Relaxed structures: Ti6PtGe2

One point defect at a time was put into Ti6PtGe2: Pt-on-Ti antisite (13-fold site); Ge vacancy; Ti-on-Ge antisite. The perfect cell has 27 atoms. Its lattice was held, and the atoms relaxed.

A neutral Pt-on-Ti antisite (13-fold site) in Ti6PtGe2 (P-62m), 27-atom cell, relaxed in r2SCAN:
27
Lattice="-3.5987 6.2331 -3.2916 7.1973 0 -3.2916 -3.5987 -6.2331 -3.2916" pbc="T T T"
Pt -0.014 0 -9.834
Ti 0.977 -1.632 -8.166
Ti -1.911 0 -8.173
Ti 0.977 1.632 -8.166
Ti 2.104 -3.83 -6.632
Ti -1.457 -2.565 -6.584
Pt 2.744 0 -6.572
Ti -1.457 2.565 -6.584
Ti 2.104 3.83 -6.632
Ti -4.278 0 -6.542
Pt -0.073 0 -6.488
Ti -2.639 -4.629 -4.976
Ge 3.61 -2.111 -4.994
Ti 0.979 -1.728 -4.957
Ti 5.294 0 -5.013
Ti 0.979 1.728 -4.957
Ge 3.61 2.111 -4.994
Ti -2.639 4.629 -4.976
Ge 0.001 -4.21 -4.942
Ge -3.554 -2.118 -4.883
Ti -2.006 0 -4.901
Ge -3.554 2.118 -4.883
Ge 0.001 4.21 -4.942
Pt -0.011 0 -3.405
Ti -1.377 -2.636 -3.256
Ti 2.963 0 -3.35
Ti -1.377 2.636 -3.256

A neutral Pt-on-Ti antisite (13-fold site) in Ti6PtGe2 (P-62m), 27-atom cell, relaxed in PBEsol:
27
Lattice="-3.5811 6.2027 -3.2459 7.1622 0 -3.2459 -3.5811 -6.2027 -3.2459" pbc="T T T"
Pt -0.016 0 -9.688
Ti 0.987 -1.642 -8.054
Ti -1.924 0 -8.062
Ti 0.987 1.642 -8.054
Ti 2.086 -3.821 -6.544
Ti -1.45 -2.547 -6.49
Pt 2.72 0 -6.474
Ti -1.45 2.547 -6.49
Ti 2.086 3.821 -6.544
Ti -4.263 0 -6.433
Pt -0.072 0 -6.408
Ti -2.62 -4.599 -4.9
Ge -0.003 -4.189 -4.874
Ge 3.591 -2.098 -4.939
Ti 0.983 -1.734 -4.896
Ti 5.263 0 -4.946
Ti 0.983 1.734 -4.896
Ge 3.591 2.098 -4.939
Ge -0.003 4.189 -4.874
Ti -2.62 4.599 -4.9
Ge -3.535 -2.107 -4.8
Ti -2.003 0 -4.828
Ge -3.535 2.107 -4.8
Pt -0.001 0 -3.361
Ti 2.938 0 -3.316
Ti -1.358 -2.614 -3.212
Ti -1.358 2.614 -3.212

A neutral Ge vacancy in Ti6PtGe2 (P-62m), 27-atom cell, relaxed in r2SCAN:
{"group": "R3", "cell": {"a": 12.466, "c": 9.875}, "sites": [["Ge", "3a", 0, 0, 0.1623], ["Ge", "3a", 0, 0, 0.5059], ["Ge", "9b", 0.0003, 0.6694, 0.8331], ["Pt", "9b", 0.0008, 0.337, 0.3333], ["Ti", "9b", 0.0631, 0.8625, 0.3332], ["Ti", "9b", 0.0631, 0.8613, 0.0089], ["Ti", "9b", 0.0652, 0.8611, 0.6573], ["Ti", "9b", 0.1778, 0.4231, 0.835], ["Ti", "9b", 0.1785, 0.4231, 0.1663], ["Ti", "9b", 0.1848, 0.4339, 0.4991]]}

A neutral Ge vacancy in Ti6PtGe2 (P-62m), 27-atom cell, relaxed in PBEsol:
{"group": "R3", "cell": {"a": 12.405, "c": 9.738}, "sites": [["Ge", "3a", 0, 0, 0.1639], ["Ge", "3a", 0, 0, 0.5044], ["Ge", "9b", 0.0001, 0.6698, 0.8331], ["Pt", "9b", 0.0012, 0.337, 0.3333], ["Ti", "9b", 0.0637, 0.8622, 0.009], ["Ti", "9b", 0.064, 0.8627, 0.3328], ["Ti", "9b", 0.066, 0.862, 0.6576], ["Ti", "9b", 0.179, 0.4237, 0.8346], ["Ti", "9b", 0.18, 0.4235, 0.1662], ["Ti", "9b", 0.1872, 0.4368, 0.4997]]}

A neutral Ti-on-Ge antisite in Ti6PtGe2 (P-62m), 27-atom cell, relaxed in r2SCAN:
{"group": "R3", "cell": {"a": 12.466, "c": 9.875}, "sites": [["Ge", "3a", 0, 0, 0.1512], ["Ge", "3a", 0, 0, 0.516], ["Ge", "9b", 0.0006, 0.6625, 0.8336], ["Pt", "9b", 0.0021, 0.3344, 0.9997], ["Ti", "3a", 0, 0, 0.8323], ["Ti", "9b", 0.0587, 0.8671, 0.3344], ["Ti", "9b", 0.0651, 0.8569, 0.9951], ["Ti", "9b", 0.0653, 0.8569, 0.6707], ["Ti", "9b", 0.1769, 0.4168, 0.4996], ["Ti", "9b", 0.1789, 0.4241, 0.1686], ["Ti", "9b", 0.1801, 0.4252, 0.8318]]}

A neutral Ti-on-Ge antisite in Ti6PtGe2 (P-62m), 27-atom cell, relaxed in PBEsol:
{"group": "R3", "cell": {"a": 12.405, "c": 9.738}, "sites": [["Ge", "3a", 0, 0, 0.1524], ["Ge", "3a", 0, 0, 0.5152], ["Ge", "9b", 0.0011, 0.6632, 0.8335], ["Pt", "9b", 0.0017, 0.3339, 0.9999], ["Ti", "3a", 0, 0, 0.8311], ["Ti", "9b", 0.0593, 0.8672, 0.3347], ["Ti", "9b", 0.0655, 0.8582, 0.9961], ["Ti", "9b", 0.0661, 0.8574, 0.6692], ["Ti", "9b", 0.1788, 0.4179, 0.4994], ["Ti", "9b", 0.1801, 0.4247, 0.1687], ["Ti", "9b", 0.1811, 0.4258, 0.8323]]}
